Relaxed structures: Zr3Se2

In Zr3Se2, a fraction x of the Se atoms was replaced by S. Every composition used one cell of 10 atoms with 4 of these sites, and the atoms and the lattice relaxed.

Zr3Se2 (I4/mmm), relaxed in r2SCAN+rVV10:
{"group": "I4/mmm", "cell": {"a": 3.624, "c": 16.464}, "sites": [["Se", "4e", 0, 0, 0.172], ["Zr", "2a", 0, 0, 0], ["Zr", "4e", 0, 0, 0.3864]]}

Zr6Se3S (Amm2), relaxed in rVV10:
{"group": "Amm2", "cell": {"a": 5.139, "b": 5.138, "c": 16.608}, "sites": [["S", "2a", 0, 0, 0.8378], ["Se", "2a", 0, 0, 0.174], ["Se", "2b", 0.5, 0, 0.3247], ["Se", "2b", 0.5, 0, 0.6736], ["Zr", "2a", 0, 0, 0.3845], ["Zr", "2a", 0, 0, 0.6111], ["Zr", "2a", 0, 0, 0.9998], ["Zr", "2b", 0.5, 0, 0.1108], ["Zr", "2b", 0.5, 0, 0.4989], ["Zr", "2b", 0.5, 0, 0.8847]]}

Zr6Se3S (Amm2), relaxed in r2SCAN+rVV10:
{"group": "Amm2", "cell": {"a": 5.099, "b": 5.099, "c": 16.191}, "sites": [["S", "2a", 0, 0, 0.1645], ["Se", "2a", 0, 0, 0.8246], ["Se", "2b", 0.5, 0, 0.3249], ["Se", "2b", 0.5, 0, 0.6763], ["Zr", "2a", 0, 0, 0.0003], ["Zr", "2a", 0, 0, 0.3854], ["Zr", "2a", 0, 0, 0.6188], ["Zr", "2b", 0.5, 0, 0.1187], ["Zr", "2b", 0.5, 0, 0.5009], ["Zr", "2b", 0.5, 0, 0.8856]]}

Zr6Se3S (Amm2), relaxed in HSE06+D3(BJ):
{"group": "Amm2", "cell": {"a": 5.024, "b": 5.024, "c": 15.52}, "sites": [["S", "2a", 0, 0, 0.1702], ["Se", "2a", 0, 0, 0.8196], ["Se", "2b", 0.5, 0, 0.3199], ["Se", "2b", 0.5, 0, 0.6812], ["Zr", "2a", 0, 0, 0.0004], ["Zr", "2a", 0, 0, 0.3806], ["Zr", "2a", 0, 0, 0.6229], ["Zr", "2b", 0.5, 0, 0.1228], ["Zr", "2b", 0.5, 0, 0.5009], ["Zr", "2b", 0.5, 0, 0.8814]]}

Zr3SeS (Cmcm), relaxed in rVV10:
{"group": "Cmcm", "cell": {"a": 5.106, "b": 16.354, "c": 5.113}, "sites": [["S", "4c", 0, 0.415, 0.75], ["Se", "4c", 0, 0.0714, 0.75], ["Zr", "4c", 0, 0.1339, 0.25], ["Zr", "4c", 0, 0.2492, 0.75], ["Zr", "4c", 0, 0.3663, 0.25]]}

Zr3SeS (Cmcm), relaxed in r2SCAN+rVV10:
{"group": "Cmcm", "cell": {"a": 5.072, "b": 15.903, "c": 5.077}, "sites": [["S", "4c", 0, 0.4179, 0.75], ["Se", "4c", 0, 0.0704, 0.75], ["Zr", "4c", 0, 0.1302, 0.25], ["Zr", "4c", 0, 0.2495, 0.75], ["Zr", "4c", 0, 0.3702, 0.25]]}

Zr3SeS (Cmcm), relaxed in HSE06+D3(BJ):
{"group": "Cmcm", "cell": {"a": 4.999, "b": 15.31, "c": 5.0}, "sites": [["S", "4c", 0, 0.0768, 0.75], ["Se", "4c", 0, 0.4333, 0.75], ["Zr", "4c", 0, 0.1254, 0.25], ["Zr", "4c", 0, 0.2502, 0.75], ["Zr", "4c", 0, 0.3729, 0.25]]}

Zr6SeS3 (Amm2), relaxed in rVV10:
{"group": "Amm2", "cell": {"a": 5.089, "b": 5.089, "c": 15.918}, "sites": [["S", "2a", 0, 0, 0.1712], ["S", "2b", 0.5, 0, 0.3295], ["S", "2b", 0.5, 0, 0.6715], ["Se", "2a", 0, 0, 0.8178], ["Zr", "2a", 0, 0, 0.0006], ["Zr", "2a", 0, 0, 0.3814], ["Zr", "2a", 0, 0, 0.6222], ["Zr", "2b", 0.5, 0, 0.1236], ["Zr", "2b", 0.5, 0, 0.501], ["Zr", "2b", 0.5, 0, 0.8812]]}

Zr6SeS3 (Amm2), relaxed in r2SCAN+rVV10:
{"group": "Amm2", "cell": {"a": 5.054, "b": 5.053, "c": 15.54}, "sites": [["S", "2a", 0, 0, 0.1732], ["S", "2b", 0.5, 0, 0.3273], ["S", "2b", 0.5, 0, 0.6734], ["Se", "2a", 0, 0, 0.8175], ["Zr", "2a", 0, 0, 0.0007], ["Zr", "2a", 0, 0, 0.3777], ["Zr", "2a", 0, 0, 0.6248], ["Zr", "2b", 0.5, 0, 0.127], ["Zr", "2b", 0.5, 0, 0.5008], ["Zr", "2b", 0.5, 0, 0.8775]]}

Zr6SeS3 (Amm2), relaxed in HSE06+D3(BJ):
{"group": "Amm2", "cell": {"a": 4.974, "b": 4.973, "c": 15.085}, "sites": [["S", "2a", 0, 0, 0.1768], ["S", "2b", 0.5, 0, 0.3239], ["S", "2b", 0.5, 0, 0.6769], ["Se", "2a", 0, 0, 0.8153], ["Zr", "2a", 0, 0, 0.0008], ["Zr", "2a", 0, 0, 0.375], ["Zr", "2a", 0, 0, 0.6262], ["Zr", "2b", 0.5, 0, 0.1298], ["Zr", "2b", 0.5, 0, 0.5007], ["Zr", "2b", 0.5, 0, 0.8746]]}

Zr3S2 (I4/mmm), relaxed in r2SCAN+D3(BJ):
{"group": "I4/mmm", "cell": {"a": 3.551, "c": 15.139}, "sites": [["S", "4e", 0, 0, 0.1772], ["Zr", "2a", 0, 0, 0], ["Zr", "4e", 0, 0, 0.3714]]}

Zr3S2 (I4/mmm), relaxed in rVV10:
{"group": "I4/mmm", "cell": {"a": 3.587, "c": 15.426}, "sites": [["S", "4e", 0, 0, 0.1767], ["Zr", "2a", 0, 0, 0], ["Zr", "4e", 0, 0, 0.3734]]}

Zr3S2 (I4/mmm), relaxed in r2SCAN+rVV10:
{"group": "I4/mmm", "cell": {"a": 3.559, "c": 15.184}, "sites": [["S", "4e", 0, 0, 0.1771], ["Zr", "2a", 0, 0, 0], ["Zr", "4e", 0, 0, 0.3714]]}

Zr3S2 (I4/mmm), relaxed in HSE06+D3(BJ):
{"group": "I4/mmm", "cell": {"a": 3.5, "c": 14.845}, "sites": [["S", "4e", 0, 0, 0.1791], ["Zr", "2a", 0, 0, 0], ["Zr", "4e", 0, 0, 0.3703]]}
